Relaxed point defects in InLuO3 (Ibca)

Each is one defect in a periodic cell, named by the atoms that it adds and removes. Nearby atoms may have rearranged, and its site needn't be the most stable one. Unless it was free, the lattice is the bulk crystal's, which may come from another functional.

O in place of one In atom (In15Lu16O49, charge +2, atomic moments summing to 2.6 μB), loosely relaxed in r2SCAN:
80
Lattice="10.2553 0 0 0 0 -10.2731 0 10.2838 0" pbc="T T T"
Lu 2.585 9.874 -10.203
Lu 0.002 7.679 -9.961
Lu 5.066 2.564 -9.917
O 3.368 1.36 -9.267
O 1.559 6.367 -9.153
O 6.713 3.787 -9.129
O 3.889 8.516 -9.078
O 8.638 8.983 -9.14
O 9.032 1.568 -9.028
O 1.092 3.563 -9.01
O 6.265 6.663 -9.027
O 3.905 4.051 -8.699
O 9.054 6.17 -8.737
O 1.148 9.169 -8.686
O 6.314 0.853 -8.471
In 2.517 2.591 -7.689
In 7.786 2.689 -7.653
In 0.36 5.136 -7.701
In 5.441 5.137 -7.7
In 7.787 7.581 -7.748
In 2.517 7.679 -7.714
O 5.528 10.281 -7.696
In 9.866 10.28 -7.7
O 6.31 9.421 -6.922
O 1.15 1.103 -6.712
O 9.054 4.1 -6.664
O 3.907 6.225 -6.7
O 6.266 3.61 -6.373
O 1.092 6.709 -6.39
O 9.031 8.706 -6.371
O 8.639 1.29 -6.259
O 3.89 1.756 -6.321
O 6.714 6.485 -6.269
O 1.561 3.905 -6.248
O 3.373 8.916 -6.138
Lu 5.069 7.707 -5.481
Lu 0.003 2.596 -5.441
Lu 2.586 0.397 -5.194
Lu 7.686 4.854 -5.099
Lu 2.559 5.463 -5.125
Lu 7.767 10.013 -5.036
Lu 5.142 2.593 -4.781
Lu 0.017 7.716 -4.799
O 3.556 3.903 -3.972
O 8.688 6.421 -4.006
O 6.269 8.75 -3.997
O 1.644 9.043 -4.026
O 6.731 1.268 -3.92
O 1.137 1.573 -3.872
O 9.126 3.589 -3.868
O 4.044 6.723 -3.901
O 3.937 1.1 -3.568
O 6.352 4.041 -3.535
O 1.227 6.265 -3.55
O 9.097 9.21 -3.548
In 2.593 2.564 -2.56
In 4.788 5.136 -2.563
In 9.943 5.137 -2.563
In 2.593 7.71 -2.566
In 7.694 7.685 -2.599
In 0.416 10.275 -2.564
In 5.462 10.278 -2.562
In 7.693 2.586 -2.527
O 9.098 1.062 -1.581
O 1.226 4.008 -1.577
O 6.35 6.229 -1.589
O 3.937 9.174 -1.557
O 9.124 6.682 -1.26
O 1.139 8.7 -1.255
O 4.044 3.549 -1.226
O 3.555 6.368 -1.157
O 6.732 9.005 -1.206
O 1.643 1.229 -1.103
O 6.268 1.523 -1.127
O 8.691 3.85 -1.122
Lu 0.019 2.554 -0.327
Lu 5.142 7.682 -0.347
Lu 7.77 0.261 -0.09
Lu 2.559 4.809 -0.002
Lu 7.685 5.415 -0.028
